Relaxed point defects in WMn2P12 (C2/c)

Each is one defect in a periodic cell, named by the atoms that it adds and removes. Nearby atoms may have rearranged, and its site needn't be the most stable one. Unless it was free, the lattice is the bulk crystal's, which may come from another functional.

One W vacancy (Mn12P72W5, charge +1, atomic moments summing to 1.2 μB), loosely relaxed in r2SCAN:
89
Lattice="-4.6213 0 9.4954 -7.9883 8.5736 -0.0001 -7.9883 -8.5736 -0.0001" pbc="T T T"
P -6.116 -3.148 0.028
P -14.135 -0.322 0.024
P -6.158 2.545 0.015
Mn -5.304 -1.094 0.427
Mn -13.275 1.775 0.416
Mn -5.321 4.612 0.428
P -8.794 -5.391 0.638
P -12.693 -1.854 0.703
P -8.855 0.244 0.698
P -4.72 1.013 0.717
P -12.682 3.881 0.709
P -8.837 5.967 0.693
P -15.816 -0.73 1.547
P -11.577 1 1.54
P -11.601 -4.749 1.581
P -7.758 -3.669 1.564
P -3.583 -1.803 1.578
P -7.781 2.057 1.566
P -6.656 -1.023 2.28
P -14.595 1.796 2.256
P -6.682 4.727 2.273
W -9.135 -1.746 2.374
P -11.631 -1.001 2.448
W -9.142 3.972 2.369
P -3.731 1.828 2.487
P -11.615 4.747 2.457
P -6.706 -4.775 3.17
P -10.529 -3.671 3.181
P -14.708 -1.796 3.164
P -2.462 -0.749 3.188
P -6.717 0.99 3.167
P -10.512 2.048 3.161
P -5.6 -1.864 4.026
P -9.425 0.246 4.03
P -13.577 1.012 4.017
P -5.615 3.907 4.017
P -9.455 5.967 4.042
P -9.505 -5.416 4.11
Mn -12.982 -1.089 4.306
Mn -5.061 1.761 4.349
Mn -12.975 4.614 4.309
P -12.155 -3.141 4.718
P -4.12 -0.35 4.719
P -12.122 2.54 4.714
P -8.468 -2.569 4.767
P -8.488 3.174 4.772
P -16.487 0.267 4.943
Mn -7.638 -4.631 5.173
Mn -15.63 -1.76 5.189
Mn -7.59 1.095 5.175
P -11.166 -0.259 5.443
P -15.021 1.837 5.442
P -11.171 5.439 5.45
P -11.205 -5.945 5.489
P -15.011 -3.87 5.467
P -7.016 -1.036 5.461
P -10.088 -2.055 6.325
P -13.894 -1.003 6.298
P -5.939 1.873 6.343
P -10.088 3.653 6.334
P -13.908 4.693 6.289
P -18.088 0.81 6.375
P -8.966 -4.715 7.032
P -16.968 -1.881 7.046
P -8.966 1.001 7.044
W -11.463 -3.963 7.122
W -11.45 1.728 7.116
W -11.463 7.448 7.115
P -13.946 -4.685 7.218
P -5.937 -1.873 7.193
P -13.924 1.009 7.197
P -12.825 -2.057 7.915
P -9.009 -1.012 7.935
P -4.81 0.805 7.881
P -16.975 1.865 7.945
P -12.818 3.652 7.905
P -9.006 4.696 7.95
P -11.71 -5.941 8.78
P -7.89 -3.88 8.78
P -15.887 -1.02 8.777
P -11.733 -0.261 8.789
P -7.881 1.834 8.807
P -11.743 5.446 8.79
Mn -15.264 1.089 9.049
Mn -15.275 -4.628 9.079
Mn -7.276 -1.761 9.05
P -6.434 0.249 9.296
P -14.458 -2.56 9.471
P -14.441 3.16 9.458

One W vacancy (Mn12P72W5, charge -1, atomic moments summing to 0.9 μB), loosely relaxed in r2SCAN:
89
Lattice="-4.6213 0 9.4954 -7.9883 8.5736 -0.0001 -7.9883 -8.5736 -0.0001" pbc="T T T"
P -6.117 -3.146 0.029
P -14.152 -0.321 0.033
P -6.16 2.544 0.013
Mn -5.304 -1.092 0.434
Mn -13.279 1.774 0.42
Mn -5.329 4.613 0.428
P -8.796 -5.394 0.659
P -12.702 -1.852 0.703
P -8.856 0.242 0.706
P -4.714 1.02 0.713
P -12.684 3.88 0.709
P -8.829 5.955 0.693
P -11.584 1.003 1.545
P -11.593 -4.748 1.568
P -7.754 -3.664 1.56
P -3.579 -1.806 1.583
P -15.838 -0.755 1.564
P -7.771 2.048 1.581
P -6.657 -1.013 2.292
P -14.597 1.794 2.27
P -6.672 4.723 2.289
W -9.14 -1.75 2.377
P -11.636 -0.999 2.45
W -9.141 3.968 2.371
P -3.721 1.84 2.48
P -11.615 4.742 2.454
P -6.698 -4.773 3.17
P -10.532 -3.668 3.183
P -14.71 -1.809 3.166
P -2.447 -0.757 3.184
P -6.701 0.999 3.199
P -10.513 2.045 3.165
P -5.591 -1.855 4.032
P -9.429 0.243 4.042
P -13.574 1.015 4.022
P -5.606 3.88 4.028
P -9.457 5.962 4.046
P -9.493 -5.415 4.078
Mn -12.983 -1.086 4.307
Mn -5.011 1.774 4.327
Mn -12.967 4.615 4.309
P -12.162 -3.144 4.712
P -4.131 -0.315 4.706
P -12.125 2.549 4.724
P -8.458 -2.571 4.772
P -8.474 3.151 4.781
P -16.483 0.269 4.937
Mn -7.633 -4.632 5.172
Mn -15.628 -1.769 5.198
Mn -7.635 1.082 5.187
P -11.175 -0.259 5.44
P -15.021 1.832 5.45
P -11.171 5.444 5.45
P -11.186 -5.947 5.461
P -15.013 -3.879 5.461
P -7.019 -1.02 5.458
P -10.087 -2.053 6.324
P -13.898 -1.004 6.3
P -5.93 1.863 6.3
P -10.091 3.654 6.333
P -13.907 4.693 6.286
P -18.075 0.812 6.372
P -8.967 -4.719 7.028
P -16.97 -1.879 7.048
P -8.981 1.002 7.039
W -11.455 -3.96 7.119
W -11.457 1.728 7.116
W -11.46 7.454 7.115
P -13.941 -4.7 7.207
P -5.935 -1.869 7.186
P -13.927 1.01 7.199
P -12.822 -2.057 7.913
P -9.014 -1.004 7.939
P -4.826 0.815 7.867
P -16.981 1.862 7.949
P -12.818 3.649 7.899
P -9.009 4.698 7.95
P -11.724 -5.941 8.781
P -7.892 -3.886 8.776
P -15.889 -1.019 8.782
P -11.736 -0.259 8.795
P -7.889 1.839 8.786
P -11.745 5.445 8.787
Mn -7.278 -1.766 9.046
Mn -15.277 -4.617 9.069
Mn -15.267 1.091 9.058
P -6.445 0.277 9.292
P -14.457 -2.56 9.47
P -14.437 3.158 9.46

One Mn vacancy (Mn11P72W6, charge -1), loosely relaxed in r2SCAN:
89
Lattice="-4.6213 0 9.4954 -7.9883 8.5736 -0.0001 -7.9883 -8.5736 -0.0001" pbc="T T T"
P -14.211 -0.402 0.007
P -6.146 2.549 0.026
P -6.132 -3.166 0.05
Mn -5.307 -1.089 0.433
Mn -5.312 4.617 0.431
P -8.857 -5.455 0.685
P -12.713 -1.846 0.704
P -8.855 0.244 0.702
P -4.701 1.015 0.711
P -12.681 3.861 0.746
P -8.868 5.942 0.707
P -11.574 1.038 1.537
P -11.589 -4.703 1.553
P -7.767 -3.666 1.581
P -3.586 -1.829 1.555
P -15.776 -0.829 1.562
P -7.773 2.048 1.582
P -6.66 -1.007 2.29
P -14.71 1.811 2.266
P -6.665 4.705 2.287
W -9.161 -7.454 2.387
W -9.128 -1.744 2.367
P -11.632 -0.97 2.445
W -9.135 3.969 2.367
P -11.62 4.741 2.449
P -3.638 1.868 2.463
P -10.487 2.033 3.148
P -6.693 -4.74 3.181
P -10.518 -3.65 3.164
P -14.685 -1.851 3.187
P -2.511 -0.804 3.17
P -6.692 1.005 3.195
P -9.432 -5.457 4.046
P -5.587 -1.848 4.028
P -9.414 0.243 4.046
P -13.574 1.014 3.992
P -5.597 3.875 4.034
P -9.426 5.96 4.043
Mn -12.971 -1.089 4.301
Mn -4.98 1.772 4.316
Mn -12.97 4.623 4.302
P -12.14 -3.151 4.708
P -4.14 -0.301 4.71
P -12.125 2.547 4.693
P -8.456 -2.563 4.784
P -16.443 0.307 4.79
P -8.46 3.156 4.783
Mn -7.628 -4.636 5.189
Mn -15.618 -1.769 5.179
Mn -7.619 1.08 5.188
P -11.162 -0.25 5.441
P -14.988 1.844 5.449
P -11.171 5.454 5.444
P -11.167 -5.956 5.454
P -15.009 -3.875 5.467
P -7.005 -1.021 5.464
P -10.076 -2.047 6.323
P -13.901 -0.999 6.292
P -5.917 1.855 6.308
P -10.089 3.656 6.324
P -13.899 4.699 6.298
P -18.069 0.828 6.381
P -16.966 -1.866 7.03
P -8.966 0.994 7.037
P -8.976 -4.725 7.063
W -11.47 -3.965 7.107
W -11.455 1.734 7.117
W -11.457 7.43 7.131
P -13.918 -4.708 7.209
P -5.939 -1.864 7.2
P -13.918 1.009 7.198
P -12.832 -2.053 7.909
P -9.001 -1.008 7.941
P -4.807 0.826 7.927
P -12.823 3.655 7.908
P -9.006 4.704 7.938
P -17.019 1.854 7.995
P -11.758 -5.921 8.731
P -7.914 -3.864 8.804
P -15.908 -1.005 8.779
P -11.735 -0.255 8.79
P -7.897 1.846 8.776
P -11.737 5.472 8.795
Mn -15.278 1.094 9.044
Mn -15.282 -4.621 9.064
Mn -7.283 -1.758 9.059
P -14.459 -2.55 9.46
P -6.455 0.316 9.46
P -14.455 3.158 9.454

One P vacancy (Mn12P71W6, charge +1), loosely relaxed in r2SCAN:
89
Lattice="-4.6213 0 9.4954 -7.9883 8.5736 -0.0001 -7.9883 -8.5736 -0.0001" pbc="T T T"
P -6.134 -3.161 0.042
P -14.154 -0.347 0.026
P -6.141 2.55 0.035
Mn -5.318 -1.095 0.435
Mn -13.321 1.758 0.413
Mn -5.32 4.618 0.431
P -8.851 -5.45 0.704
P -12.697 -1.855 0.714
P -8.864 0.259 0.699
P -4.701 1.012 0.72
P -12.696 3.86 0.7
P -8.871 5.953 0.71
P -11.602 1.004 1.533
P -11.589 -4.7 1.557
P -7.774 -3.655 1.586
P -3.603 -1.858 1.554
P -15.771 -0.825 1.576
P -7.773 2.054 1.582
P -6.636 -1 2.309
P -14.643 1.862 2.278
P -6.674 4.699 2.279
W -9.132 -7.469 2.413
W -9.135 -1.732 2.374
P -11.626 -0.993 2.448
W -9.15 3.971 2.375
P -3.63 1.868 2.475
P -11.638 4.707 2.451
P -6.699 -4.702 3.196
P -10.506 -3.64 3.156
P -14.672 -1.866 3.173
P -2.529 -0.832 3.178
P -6.684 1.01 3.202
P -10.523 2.046 3.159
P -9.428 0.258 4.046
P -13.597 1.016 4.025
P -5.602 3.887 4.029
P -9.434 5.952 4.04
P -9.447 -5.449 4.086
P -5.558 -1.827 4.06
Mn -12.976 -1.086 4.302
Mn -12.973 4.626 4.314
Mn -4.935 1.785 4.357
P -16.309 0.259 4.592
P -12.143 -3.145 4.694
P -12.135 2.563 4.72
P -8.457 -2.551 4.784
P -4.073 -0.306 4.78
P -8.466 3.157 4.785
Mn -7.635 -4.631 5.187
Mn -15.623 -1.739 5.151
Mn -7.608 1.092 5.187
P -11.228 -5.813 5.438
P -11.166 -0.25 5.445
P -15.006 -3.878 5.471
P -7.004 -1.012 5.472
P -15.048 1.844 5.462
P -11.172 5.444 5.478
P -10.083 -2.047 6.326
P -13.912 -0.99 6.291
P -5.912 1.844 6.323
P -10.077 3.659 6.338
P -13.915 4.7 6.304
P -8.976 -4.777 7.036
P -16.989 -1.802 7.032
P -8.971 0.993 7.045
W -11.465 -3.974 7.117
W -11.455 1.736 7.124
P -13.933 -4.707 7.212
P -5.936 -1.86 7.221
P -13.952 1.016 7.189
W -11.489 7.386 7.191
P -12.828 -2.042 7.902
P -9.008 -1.009 7.944
P -4.805 0.795 7.903
P -17.079 1.761 7.87
P -12.834 3.648 7.911
P -9 4.737 7.935
P -11.74 -5.964 8.797
P -7.908 -3.88 8.766
P -15.9 -1.014 8.784
P -11.742 -0.25 8.791
P -7.897 1.846 8.79
P -11.758 5.448 8.792
Mn -15.315 1.084 9.035
Mn -15.275 -4.616 9.066
Mn -7.298 -1.774 9.064
P -14.459 3.162 9.446
P -14.454 -2.548 9.464
P -6.458 0.296 9.452

One P vacancy (Mn12P71W6, charge -1, atomic moments summing to 1.7 μB), loosely relaxed in r2SCAN:
89
Lattice="-4.6213 0 9.4954 -7.9883 8.5736 -0.0001 -7.9883 -8.5736 -0.0001" pbc="T T T"
P -6.145 -3.167 0.033
P -14.158 -0.35 0.004
P -6.137 2.551 0.036
Mn -5.318 -1.092 0.438
Mn -13.317 1.759 0.408
Mn -5.318 4.615 0.435
P -8.842 -5.452 0.694
P -12.697 -1.852 0.713
P -8.855 0.259 0.703
P -4.698 1.012 0.72
P -12.698 3.861 0.697
P -8.874 5.951 0.715
P -11.604 1.008 1.537
P -11.582 -4.695 1.556
P -7.773 -3.655 1.584
P -3.603 -1.856 1.556
P -15.77 -0.825 1.573
P -7.77 2.057 1.585
P -6.639 -1.009 2.31
P -14.64 1.855 2.271
P -6.672 4.7 2.285
W -9.139 -7.475 2.405
W -9.136 -1.727 2.368
P -11.624 -0.995 2.447
W -9.142 3.973 2.385
P -3.624 1.87 2.476
P -11.638 4.707 2.45
P -6.706 -4.708 3.196
P -10.502 -3.634 3.153
P -14.673 -1.862 3.174
P -2.531 -0.826 3.18
P -6.688 1.005 3.202
P -10.522 2.049 3.16
P -9.433 0.256 4.043
P -13.596 1.018 4.029
P -5.59 3.884 4.029
P -9.441 5.95 4.047
P -9.469 -5.447 4.088
P -5.555 -1.824 4.067
Mn -12.972 -1.084 4.302
Mn -4.955 1.779 4.339
Mn -12.975 4.622 4.314
P -16.317 0.265 4.589
P -12.126 -3.148 4.7
P -12.138 2.561 4.719
P -8.456 -2.551 4.78
P -4.071 -0.302 4.793
P -8.462 3.157 4.791
Mn -7.638 -4.636 5.182
Mn -15.625 -1.735 5.153
Mn -7.617 1.09 5.188
P -11.165 -0.248 5.447
P -11.186 -5.856 5.456
P -15.001 -3.877 5.472
P -7.012 -1.019 5.476
P -15.06 1.843 5.462
P -11.171 5.435 5.479
P -10.08 -2.054 6.322
P -13.911 -0.983 6.291
P -5.905 1.841 6.317
P -10.075 3.658 6.341
P -13.923 4.697 6.304
P -8.988 -4.769 7.047
P -17.008 -1.777 7.032
P -8.97 0.994 7.047
W -11.464 -3.949 7.107
W -11.457 1.743 7.128
P -13.928 -4.708 7.212
P -5.95 -1.863 7.223
P -13.955 1.022 7.193
W -11.531 7.335 7.211
P -17.067 1.742 7.838
P -12.828 -2.036 7.901
P -9.01 -1.01 7.946
P -4.79 0.783 7.892
P -12.839 3.651 7.914
P -9.001 4.752 7.936
P -11.731 -5.964 8.777
P -7.91 -3.876 8.765
P -15.897 -1.004 8.781
P -11.741 -0.246 8.793
P -7.894 1.851 8.787
P -11.76 5.447 8.807
Mn -15.275 -4.612 9.063
Mn -7.302 -1.771 9.069
Mn -15.288 1.092 9.056
P -6.452 0.302 9.444
P -14.453 -2.538 9.458
P -14.459 3.172 9.456

One P vacancy (Mn12P71W6, charge -3), loosely relaxed in r2SCAN:
89
Lattice="-4.6213 0 9.4954 -7.9883 8.5736 -0.0001 -7.9883 -8.5736 -0.0001" pbc="T T T"
P -6.146 -3.17 0.033
P -6.135 2.547 0.037
Mn -5.311 -1.086 0.439
Mn -13.315 1.759 0.407
Mn -5.316 4.613 0.433
P -8.838 -5.453 0.696
P -12.702 -1.848 0.714
P -8.856 0.264 0.696
P -4.69 1.017 0.725
P -12.701 3.859 0.694
P -8.87 5.944 0.715
P -11.606 1.007 1.539
P -11.577 -4.688 1.559
P -7.777 -3.648 1.582
P -3.597 -1.855 1.556
P -15.768 -0.825 1.571
P -7.77 2.057 1.59
P -6.639 -1.009 2.309
P -14.646 1.847 2.264
P -6.677 4.693 2.284
W -9.145 -7.479 2.405
W -9.134 -1.714 2.372
P -11.619 -1.005 2.449
W -9.152 3.973 2.379
P -3.618 1.871 2.483
P -11.64 4.705 2.45
P -6.712 -4.712 3.192
P -10.499 -3.621 3.151
P -14.676 -1.864 3.174
P -2.532 -0.82 3.182
P -6.681 1.01 3.205
P -10.524 2.049 3.163
P -9.437 0.255 4.045
P -13.603 1.016 4.028
P -5.583 3.876 4.023
P -9.446 5.943 4.049
P -9.487 -5.445 4.094
P -5.556 -1.823 4.069
Mn -12.975 -1.083 4.302
Mn -4.966 1.778 4.334
Mn -12.98 4.616 4.315
P -16.326 0.266 4.591
P -12.111 -3.159 4.708
P -12.141 2.553 4.722
P -8.455 -2.542 4.778
P -4.079 -0.297 4.796
P -8.461 3.158 4.789
Mn -7.639 -4.637 5.175
Mn -15.626 -1.737 5.158
Mn -7.62 1.09 5.191
P -11.168 -0.242 5.448
P -11.152 -5.864 5.474
P -14.998 -3.881 5.472
P -7.014 -1.024 5.483
P -15.07 1.841 5.465
P -11.169 5.429 5.476
P -10.081 -2.056 6.319
P -13.911 -0.983 6.293
P -5.896 1.84 6.316
P -10.075 3.656 6.336
P -13.929 4.694 6.307
P -8.99 -4.756 7.045
P -17.029 -1.757 7.034
P -8.967 1 7.047
W -11.446 -3.938 7.109
W -11.453 1.745 7.125
P -13.917 -4.702 7.213
P -5.938 -1.863 7.225
P -13.958 1.022 7.203
W -11.557 7.305 7.216
P -17.064 1.745 7.832
P -12.823 -2.034 7.902
P -9.008 -1.008 7.944
P -4.775 0.761 7.88
P -12.841 3.648 7.916
P -9.002 4.759 7.933
P -11.739 -5.966 8.772
P -7.909 -3.875 8.763
P -15.897 -1.004 8.775
P -11.743 -0.238 8.798
P -7.886 1.853 8.787
P -11.762 5.456 8.804
Mn -15.274 -4.609 9.062
Mn -7.301 -1.77 9.07
Mn -15.288 1.091 9.064
P -6.438 0.309 9.443
P -14.452 -2.526 9.459
P -18.787 -0.359 9.466
P -14.462 3.166 9.454

One P vacancy (Mn12P71W6, charge -2, atomic moments summing to 0.8 μB), loosely relaxed in r2SCAN:
89
Lattice="-4.6213 0 9.4954 -7.9883 8.5736 -0.0001 -7.9883 -8.5736 -0.0001" pbc="T T T"
P -6.143 -3.165 0.036
P -6.137 2.548 0.034
Mn -5.312 -1.086 0.436
Mn -13.317 1.759 0.41
Mn -5.317 4.613 0.435
P -8.843 -5.449 0.698
P -12.699 -1.85 0.714
P -8.857 0.261 0.699
P -4.693 1.016 0.722
P -12.699 3.861 0.696
P -8.871 5.949 0.714
P -11.602 1.005 1.537
P -11.577 -4.691 1.557
P -7.778 -3.647 1.582
P -3.599 -1.854 1.555
P -15.77 -0.826 1.574
P -7.769 2.054 1.586
P -6.64 -1.008 2.309
P -14.644 1.854 2.27
P -6.673 4.697 2.286
W -9.142 -7.478 2.4
W -9.139 -1.718 2.369
P -11.621 -1.003 2.448
W -9.149 3.974 2.375
P -11.639 4.709 2.45
P -3.62 1.871 2.481
P -6.71 -4.706 3.193
P -10.501 -3.626 3.152
P -14.675 -1.864 3.176
P -2.531 -0.823 3.181
P -6.681 1.008 3.205
P -10.525 2.051 3.16
P -9.436 0.254 4.043
P -13.601 1.016 4.03
P -5.584 3.875 4.027
P -9.445 5.944 4.048
P -9.477 -5.454 4.094
P -5.557 -1.823 4.067
Mn -12.975 -1.083 4.304
Mn -4.957 1.774 4.339
Mn -12.977 4.62 4.315
P -16.327 0.267 4.593
P -12.121 -3.154 4.704
P -12.141 2.557 4.72
P -8.458 -2.543 4.778
P -4.076 -0.303 4.792
P -8.463 3.157 4.786
Mn -7.638 -4.632 5.178
Mn -15.628 -1.736 5.157
Mn -7.62 1.092 5.188
P -11.166 -0.247 5.446
P -11.161 -5.873 5.472
P -15 -3.88 5.468
P -7.013 -1.02 5.482
P -15.064 1.844 5.464
P -11.168 5.435 5.479
P -10.083 -2.057 6.321
P -13.913 -0.984 6.293
P -5.901 1.841 6.315
P -10.074 3.657 6.338
P -13.924 4.696 6.304
P -8.987 -4.763 7.046
P -17.02 -1.775 7.035
P -8.967 0.997 7.045
W -11.452 -3.949 7.111
W -11.453 1.742 7.123
P -13.924 -4.705 7.21
P -5.942 -1.865 7.224
P -13.955 1.022 7.196
W -11.541 7.328 7.219
P -17.068 1.746 7.838
P -12.825 -2.036 7.902
P -9.008 -1.008 7.943
P -4.784 0.78 7.89
P -12.839 3.647 7.912
P -9.002 4.753 7.936
P -11.735 -5.964 8.78
P -7.909 -3.876 8.764
P -15.898 -1.003 8.775
P -11.741 -0.245 8.796
P -7.892 1.854 8.786
P -11.761 5.449 8.805
Mn -15.275 -4.608 9.061
Mn -7.301 -1.77 9.069
Mn -15.291 1.092 9.055
P -6.447 0.307 9.445
P -14.451 -2.527 9.457
P -18.782 -0.352 9.489
P -14.463 3.164 9.45

One interstitial W atom (Mn12P72W7, charge +2), loosely relaxed in r2SCAN:
91
Lattice="-4.6213 0 9.4954 -7.9883 8.5736 -0.0001 -7.9883 -8.5736 -0.0001" pbc="T T T"
P -6.144 -3.159 0.022
P -6.146 2.527 0.011
Mn -5.311 -1.1 0.419
Mn -13.364 1.766 0.38
Mn -5.326 4.602 0.413
P -8.884 -5.45 0.663
P -4.707 -4.683 0.687
P -8.844 0.242 0.698
P -4.706 1.007 0.687
P -8.855 5.934 0.677
P -12.721 -1.932 0.75
P -15.883 -0.729 1.442
P -11.595 -4.719 1.532
P -3.594 -1.851 1.537
P -7.759 -3.673 1.565
P -11.545 1.161 1.571
P -7.767 2.042 1.568
W -13.503 -0.088 2.117
P -14.858 1.912 2.171
W -9.203 -7.426 2.323
P -6.644 -1.009 2.284
P -6.647 4.68 2.264
W -9.125 -1.745 2.383
P -3.66 1.862 2.43
W -9.115 3.983 2.352
P -11.613 4.719 2.44
P -11.426 -1.167 2.676
P -6.673 -4.716 3.186
P -10.5 -3.707 3.16
P -14.669 -1.906 3.208
P -2.539 -0.806 3.159
P -6.69 1.003 3.178
P -10.447 2.104 3.198
P -9.429 -5.496 4.032
P -5.589 -1.855 4.019
P -5.589 3.854 4.026
P -9.423 5.969 4.034
P -9.392 0.264 4.054
P -13.381 1.039 4.189
Mn -4.983 1.773 4.292
Mn -12.947 4.62 4.296
Mn -12.877 -1.124 4.387
P -4.157 -0.306 4.683
P -16.411 0.294 4.743
P -12.087 -3.225 4.754
P -8.451 -2.567 4.786
P -12.026 2.603 4.767
P -8.441 3.151 4.783
Mn -7.611 -4.648 5.163
Mn -15.596 -1.784 5.168
Mn -7.616 1.084 5.168
P -11.161 -5.985 5.429
P -7.006 -1.018 5.449
P -14.981 1.834 5.447
P -11.151 5.462 5.426
P -14.998 -3.876 5.451
P -11.116 -0.259 5.488
P -10.05 -2.069 6.339
P -13.914 -1.021 6.332
P -18.048 0.786 6.283
P -5.93 1.868 6.274
P -10.059 3.664 6.328
P -13.893 4.702 6.282
P -8.962 -4.732 7.014
P -16.948 -1.849 7.04
P -8.959 0.996 7.018
W -11.445 -3.984 7.108
W -11.434 1.735 7.132
W -11.453 7.452 7.066
P -13.936 -4.704 7.191
P -5.939 -1.86 7.182
P -13.935 1.003 7.22
P -12.827 -2.067 7.918
P -8.987 -1.006 7.935
P -4.859 0.825 7.861
P -16.986 1.836 7.907
P -12.816 3.658 7.89
P -9 4.72 7.927
P -11.773 -5.946 8.732
P -7.895 -3.874 8.759
P -15.925 -1.003 8.833
P -11.737 -0.264 8.785
P -7.912 1.857 8.752
P -11.728 5.436 8.762
Mn -15.287 -4.608 9.046
Mn -7.274 -1.768 9.047
Mn -15.29 1.103 9.085
P -18.979 -0.252 9.305
P -6.471 0.33 9.419
P -14.431 3.177 9.45
P -14.457 -2.547 9.457

One interstitial W atom (Mn12P72W7, charge +4), loosely relaxed in r2SCAN:
91
Lattice="-4.6213 0 9.4954 -7.9883 8.5736 -0.0001 -7.9883 -8.5736 -0.0001" pbc="T T T"
P -6.159 -3.164 0.039
Mn -5.317 -1.109 0.445
Mn -13.246 1.761 0.391
Mn -5.286 4.561 0.373
P -8.854 -5.417 0.708
P -4.715 -4.68 0.723
P -8.851 0.208 0.699
P -4.725 0.994 0.705
P -12.531 -1.944 0.831
P -9.183 5.786 0.837
W -6.932 6.608 0.8
P -11.563 -4.723 1.547
P -11.557 0.967 1.546
P -7.767 -3.654 1.588
P -3.649 -1.839 1.607
P -7.786 1.989 1.567
P -15.98 -0.274 1.684
P -6.696 4.525 2.226
P -6.661 -1.015 2.309
P -14.554 1.847 2.285
W -9.123 -1.747 2.391
W -9.181 3.915 2.37
W -9.287 -7.284 2.463
P -11.55 -1.01 2.533
P -3.747 1.882 2.467
P -11.657 4.703 2.492
P -6.696 -4.699 3.206
P -10.511 -3.649 3.177
P -14.57 -1.804 3.202
P -2.562 -0.769 3.212
P -6.714 0.988 3.21
P -10.526 2.017 3.175
P -13.552 -4.694 4.049
P -9.409 5.989 4.013
P -9.444 -5.389 4.114
P -5.603 -1.851 4.06
P -9.407 0.244 4.066
P -13.556 1.005 4.05
Mn -12.932 -1.094 4.343
Mn -5.009 1.782 4.328
Mn -12.966 4.622 4.329
P -12.11 -3.157 4.736
P -4.186 -0.292 4.735
P -12.13 2.548 4.723
P -8.455 -2.554 4.799
P -16.478 0.332 4.793
P -8.443 3.135 4.79
Mn -15.607 -1.767 5.13
Mn -7.617 -4.62 5.186
Mn -7.616 1.079 5.198
P -15.004 -3.874 5.44
P -11.132 5.437 5.401
P -11.189 -5.955 5.464
P -7.017 -1.017 5.492
P -11.133 -0.261 5.467
P -14.999 1.851 5.456
P -10.078 -2.064 6.342
P -13.897 -1.018 6.297
P -18.066 0.83 6.322
P -5.929 1.855 6.322
P -10.055 3.618 6.286
P -13.908 4.702 6.306
P -8.973 -4.71 7.023
P -16.923 -1.871 7.019
P -8.967 0.975 7.037
W -11.459 -3.986 7.13
W -11.446 1.699 7.106
W -11.437 7.444 7.147
P -13.93 -4.705 7.196
P -5.962 -1.875 7.246
P -13.925 0.987 7.192
P -12.828 -2.069 7.908
P -4.844 0.82 7.941
P -16.942 1.876 7.905
P -12.846 3.584 7.853
P -8.944 4.668 7.872
P -9.025 -1.018 7.955
P -11.485 5.232 8.379
P -11.736 -5.952 8.802
P -7.925 -3.892 8.774
P -15.889 -1.014 8.778
P -11.744 -0.283 8.787
P -7.912 1.834 8.785
Mn -15.28 -4.629 9.054
Mn -7.311 -1.799 9.101
Mn -15.26 1.082 9.052
P -18.534 -0.148 9.237
P -6.495 0.279 9.446
P -14.43 -2.568 9.465
P -10.793 2.487 9.49
P -14.459 3.159 9.464

One interstitial W atom (Mn12P72W7, charge -2), loosely relaxed in r2SCAN:
91
Lattice="-4.6213 0 9.4954 -7.9883 8.5736 -0.0001 -7.9883 -8.5736 -0.0001" pbc="T T T"
P -6.115 -3.204 0.016
P -6.241 2.495 0.004
Mn -5.312 -1.099 0.407
Mn -13.288 1.731 0.433
Mn -5.624 4.576 0.424
P -8.767 -5.546 0.72
P -8.87 0.224 0.707
P -4.724 0.988 0.664
P -12.68 3.844 0.712
P -8.921 5.969 0.691
W -11.357 -2.662 1.02
P -13.503 -1.936 1.013
P -11.783 -4.936 1.165
P -3.611 -1.859 1.541
P -7.725 -3.717 1.571
P -15.9 -0.745 1.574
P -11.567 0.976 1.585
P -7.82 2.017 1.586
P -6.621 -1.011 2.286
P -14.643 1.816 2.299
P -6.768 4.624 2.322
W -9.187 -7.446 2.371
W -9.055 -1.72 2.45
P -3.66 1.857 2.422
W -9.175 3.957 2.378
P -11.63 4.717 2.456
P -11.465 -0.945 2.626
P -14.568 -1.785 3.041
P -6.656 -4.744 3.193
P -10.529 -3.575 3.171
P -2.548 -0.811 3.163
P -6.685 1.008 3.183
P -10.497 2.06 3.175
P -9.453 -5.464 4.006
P -5.583 -1.851 4.033
P -5.58 3.882 4.014
P -9.412 5.973 4.044
P -9.382 0.261 4.068
P -13.56 1.01 4.052
Mn -4.968 1.777 4.275
Mn -12.959 4.622 4.319
Mn -12.916 -1.051 4.368
P -12.105 -3.139 4.723
P -4.157 -0.306 4.693
P -12.12 2.561 4.723
P -8.438 -2.53 4.772
P -16.457 0.296 4.777
P -8.455 3.168 4.806
Mn -7.635 -4.626 5.151
Mn -15.634 -1.763 5.191
Mn -7.596 1.102 5.181
P -11.145 -5.969 5.419
P -14.986 -3.853 5.444
P -7 -1.005 5.466
P -11.137 -0.233 5.472
P -15.014 1.849 5.454
P -11.137 5.447 5.453
P -10.056 -2.061 6.309
P -13.93 -0.988 6.285
P -18.081 0.783 6.306
P -5.875 1.866 6.271
P -13.934 4.701 6.282
P -10.03 3.674 6.384
P -8.961 -4.744 7.02
P -8.964 0.997 7.007
P -13.848 -4.704 7.129
W -11.395 -3.98 7.091
P -16.952 -1.89 7.072
W -11.458 1.734 7.11
W -11.477 7.442 7.09
P -5.952 -1.858 7.196
P -13.946 1.017 7.203
P -12.717 -2.002 7.813
P -9.002 -1.01 7.916
P -4.832 0.799 7.881
P -16.999 1.822 7.929
P -12.879 3.643 7.873
P -8.943 4.692 8.085
P -7.866 1.825 8.735
P -11.853 5.447 8.732
P -11.69 -5.999 8.786
P -7.899 -3.897 8.773
P -16.004 -0.974 8.832
P -11.723 -0.23 8.772
Mn -14.999 -4.707 8.985
Mn -7.317 -1.778 9.047
Mn -15.306 1.04 9.064
P -13.957 -2.775 9.436
P -18.898 -0.272 9.434
P -6.477 0.281 9.443
P -14.449 3.16 9.47
